Relaxed surfaces of Rh3S8 (R-3)

Miller indices refer to the conventional cell with roughly a = 8.1 Å, c = 9.8 Å. A slab's termination, or an adsorbate's site, needn't be the most stable one. Unless it was free, the lattice is the bulk crystal's, which may come from another functional.

A (10-11) slab (6 Rh and 16 S atoms), relaxed in RPBE with the first 11 atoms held:
22
Lattice="5.7663 0 0 -0.0551 5.7661 0 0 0 24.2594" pbc="T T F"
S 3.477 2.048 5.86
S 4.93 5.007 5.968
S 1.973 3.552 6.09
Rh 5.577 2.817 6.606
Rh 2.758 5.672 6.623
S 0.521 0.542 7.141
S 3.428 0.509 8.842
S 5.07 3.41 8.82
Rh 5.629 5.683 9.447
S 0.476 2.189 10.074
S 2.118 5.09 10.051
S 5.007 5.048 11.697
S 3.397 2.177 11.769
Rh 5.669 2.803 12.344
Rh 2.75 5.688 12.328
S 2.156 3.428 12.941
S 0.571 0.559 12.994
S 3.409 0.441 14.658
S 5.093 3.36 14.684
Rh 5.684 5.664 15.114
S 2.111 5.085 15.838
S 0.352 2.088 15.924

A (10-11) slab (6 Rh and 16 S atoms), relaxed in RPBE with the first 11 atoms held:
22
Lattice="5.7663 0 0 -0.0551 5.7661 0 0 0 24.2594" pbc="T T F"
S 0.314 2.053 5.853
S 2.064 5.049 5.929
Rh 5.64 5.631 6.659
S 3.365 0.405 7.107
S 5.053 3.327 7.089
S 0.521 0.526 8.786
S 2.129 3.393 8.843
Rh 5.629 2.772 9.43
Rh 2.718 5.655 9.43
S 3.362 2.151 10.016
S 4.97 5.017 10.074
S 0.442 2.166 11.72
S 2.071 5.059 11.728
Rh 5.572 5.651 12.305
S 3.362 0.458 12.93
S 5.032 3.391 12.929
S 0.455 0.516 14.63
Rh 2.695 5.644 15.15
Rh 5.515 2.793 15.157
S 1.908 3.524 15.68
S 4.867 4.98 15.799
S 3.416 2.022 15.9

A (10-11) slab with H added as an adsorbate (1 H, 12 Rh and 32 S atoms), relaxed in RPBE with the first 22 atoms held:
45
Lattice="5.7113 5.7661 0 -5.8214 5.7661 0 0 0 24.2594" pbc="T T F"
S -2.345 7.814 5.86
S 3.422 7.814 5.86
S -0.837 5.007 5.968
S 4.93 5.007 5.968
S 1.973 3.552 6.09
S 1.917 9.318 6.09
Rh -0.19 2.817 6.606
Rh -3.009 5.672 6.623
Rh 2.758 5.672 6.623
Rh -0.245 8.584 6.606
S 0.521 0.542 7.141
S 0.466 6.308 7.141
S -0.696 3.41 8.82
S -2.394 6.275 8.842
S 3.373 6.275 8.842
S -0.751 9.176 8.82
Rh -0.138 5.683 9.447
Rh 5.629 5.683 9.447
S 0.476 2.189 10.074
S -3.648 5.09 10.051
S 2.118 5.09 10.051
S 0.421 7.955 10.074
S -0.751 5.061 11.706
S -0.817 10.814 11.706
S -2.427 7.941 11.779
S 3.352 7.951 11.772
Rh -3.022 5.687 12.344
Rh 2.749 5.686 12.322
Rh -0.153 8.568 12.34
Rh -0.087 2.804 12.356
S 0.513 6.339 12.935
S 2.106 9.196 12.946
S 2.16 3.431 12.952
S -5.259 6.317 13.009
S -0.669 3.351 14.691
S -2.443 6.172 14.709
S 3.316 6.197 14.66
S -0.738 9.109 14.673
Rh -0.173 11.421 15.125
Rh -0.124 5.649 15.217
S 0.331 2.06 15.94
S -3.719 5.057 15.859
S 2.081 5.092 15.865
S 0.238 7.867 15.97
H -0.513 5.288 16.69

A (10-11) slab with H added as an adsorbate (1 H, 12 Rh and 32 S atoms), relaxed in RPBE with the first 22 atoms held:
45
Lattice="5.7113 5.7661 0 -5.8214 5.7661 0 0 0 24.2594" pbc="T T F"
S -2.345 7.814 5.86
S 3.422 7.814 5.86
S -0.837 5.007 5.968
S 4.93 5.007 5.968
S 1.973 3.552 6.09
S 1.917 9.318 6.09
Rh -0.19 2.817 6.606
Rh -3.009 5.672 6.623
Rh 2.758 5.672 6.623
Rh -0.245 8.584 6.606
S 0.521 0.542 7.141
S 0.466 6.308 7.141
S -0.696 3.41 8.82
S -2.394 6.275 8.842
S 3.373 6.275 8.842
S -0.751 9.176 8.82
Rh -0.138 5.683 9.447
Rh 5.629 5.683 9.447
S 0.476 2.189 10.074
S -3.648 5.09 10.051
S 2.118 5.09 10.051
S 0.421 7.955 10.074
S -0.754 5.047 11.689
S 5.001 5.052 11.695
S -2.433 7.938 11.762
S 3.341 7.939 11.773
Rh -0.095 2.795 12.34
Rh -3.041 5.679 12.324
Rh 2.741 5.683 12.327
Rh -0.161 8.562 12.336
S 2.151 3.423 12.938
S 2.078 9.191 12.921
S 0.553 0.562 12.997
S 0.509 6.32 12.988
S -2.388 6.189 14.63
S -0.683 3.356 14.684
S 3.33 6.185 14.671
S -0.749 9.115 14.678
Rh -0.081 5.634 15.118
Rh -0.213 11.404 15.137
H -3.515 3.893 15.601
S 2.087 5.05 15.846
S 0.28 7.844 15.934
S 0.226 2.066 15.996
S -3.72 5.2 15.964

A (10-11) slab with O added as an adsorbate (1 O, 12 Rh and 32 S atoms), relaxed in RPBE with the first 22 atoms held:
45
Lattice="5.7113 5.7661 0 -5.8214 5.7661 0 0 0 24.2594" pbc="T T F"
S -2.345 7.814 5.86
S 3.422 7.814 5.86
S -0.837 5.007 5.968
S 4.93 5.007 5.968
S 1.973 3.552 6.09
S 1.917 9.318 6.09
Rh -0.19 2.817 6.606
Rh -3.009 5.672 6.623
Rh 2.758 5.672 6.623
Rh -0.245 8.584 6.606
S 0.521 0.542 7.141
S 0.466 6.308 7.141
S -0.696 3.41 8.82
S -2.394 6.275 8.842
S 3.373 6.275 8.842
S -0.751 9.176 8.82
Rh -0.138 5.683 9.447
Rh 5.629 5.683 9.447
S 0.476 2.189 10.074
S -3.648 5.09 10.051
S 2.118 5.09 10.051
S 0.421 7.955 10.074
S -0.758 5.044 11.7
S -0.814 10.811 11.683
S -2.427 7.937 11.758
S 3.351 7.94 11.761
Rh -0.091 2.795 12.345
Rh -3.013 5.683 12.323
Rh 2.763 5.685 12.327
Rh -0.152 8.556 12.342
S 2.163 3.419 12.945
S 2.116 9.186 12.94
S -5.245 6.318 12.993
S 0.52 6.341 12.989
S -2.421 6.209 14.645
S 3.36 6.209 14.643
S -0.751 9.168 14.617
S -0.7 3.304 14.689
Rh -0.089 5.664 15.073
Rh -0.133 11.433 15.103
S 2.109 5.049 15.776
S -3.643 5.086 15.843
S 0.361 2.06 15.925
S 0.338 7.765 15.992
O -0.511 7.652 17.228

A (10-11) slab with O added as an adsorbate (1 O, 12 Rh and 32 S atoms), relaxed in RPBE with the first 22 atoms held:
45
Lattice="5.7113 5.7661 0 -5.8214 5.7661 0 0 0 24.2594" pbc="T T F"
S -2.345 7.814 5.86
S 3.422 7.814 5.86
S -0.837 5.007 5.968
S 4.93 5.007 5.968
S 1.973 3.552 6.09
S 1.917 9.318 6.09
Rh -0.19 2.817 6.606
Rh -3.009 5.672 6.623
Rh 2.758 5.672 6.623
Rh -0.245 8.584 6.606
S 0.521 0.542 7.141
S 0.466 6.308 7.141
S -0.696 3.41 8.82
S -2.394 6.275 8.842
S 3.373 6.275 8.842
S -0.751 9.176 8.82
Rh -0.138 5.683 9.447
Rh 5.629 5.683 9.447
S 0.476 2.189 10.074
S -3.648 5.09 10.051
S 2.118 5.09 10.051
S 0.421 7.955 10.074
S -0.75 5.047 11.702
S -0.814 10.812 11.695
S -2.425 7.941 11.761
S 3.347 7.938 11.761
Rh -0.095 2.794 12.342
Rh -3.018 5.684 12.318
Rh 2.758 5.687 12.332
Rh -0.147 8.56 12.344
S 2.161 3.422 12.943
S 2.111 9.188 12.94
S -5.248 6.317 12.99
S 0.526 6.338 13.011
S -2.425 6.196 14.632
S -0.726 9.148 14.638
S -0.69 3.304 14.68
S 3.351 6.193 14.658
Rh -0.112 5.652 15.116
Rh -0.13 11.427 15.124
S -3.638 5.096 15.844
S 2.1 5.078 15.819
S 0.367 2.058 15.911
S -0.089 7.698 16.188
O 1.142 8.123 16.916

A (10-11) slab with O added as an adsorbate (1 O, 12 Rh and 32 S atoms), relaxed in RPBE with the first 22 atoms held:
45
Lattice="5.7113 5.7661 0 -5.8214 5.7661 0 0 0 24.2594" pbc="T T F"
S 0.314 2.053 5.853
S -3.702 5.049 5.929
S 2.064 5.049 5.929
S 0.258 7.82 5.853
Rh -0.126 5.631 6.659
Rh -0.181 11.397 6.659
S -0.714 3.327 7.089
S -2.456 6.171 7.107
S 3.31 6.171 7.107
S -0.769 9.093 7.089
S 0.521 0.526 8.786
S 2.129 3.393 8.843
S 0.466 6.293 8.786
S 2.074 9.159 8.843
Rh -0.138 2.772 9.43
Rh -3.048 5.655 9.43
Rh 2.718 5.655 9.43
Rh -0.193 8.538 9.43
S -2.46 7.917 10.016
S 3.307 7.917 10.016
S -0.797 5.017 10.074
S 4.97 5.017 10.074
S 0.431 2.163 11.714
S -3.696 5.058 11.731
S 2.072 5.073 11.709
S 0.385 7.934 11.722
Rh -0.198 5.647 12.308
Rh 5.566 5.636 12.338
S -0.755 3.381 12.913
S -2.453 6.213 12.938
S 3.317 6.228 12.919
S -0.799 9.145 12.939
S 0.5 0.534 14.632
S 0.392 6.276 14.643
S 2.039 3.399 14.849
Rh -0.26 2.785 15.127
Rh -3.061 5.628 15.145
Rh 2.7 5.658 15.141
Rh -0.308 8.541 15.188
S 1.851 9.283 15.659
S 4.765 4.881 15.835
S -0.883 4.956 15.816
S -2.486 7.817 15.873
S 3.375 7.781 15.876
O 4.976 5.131 17.286
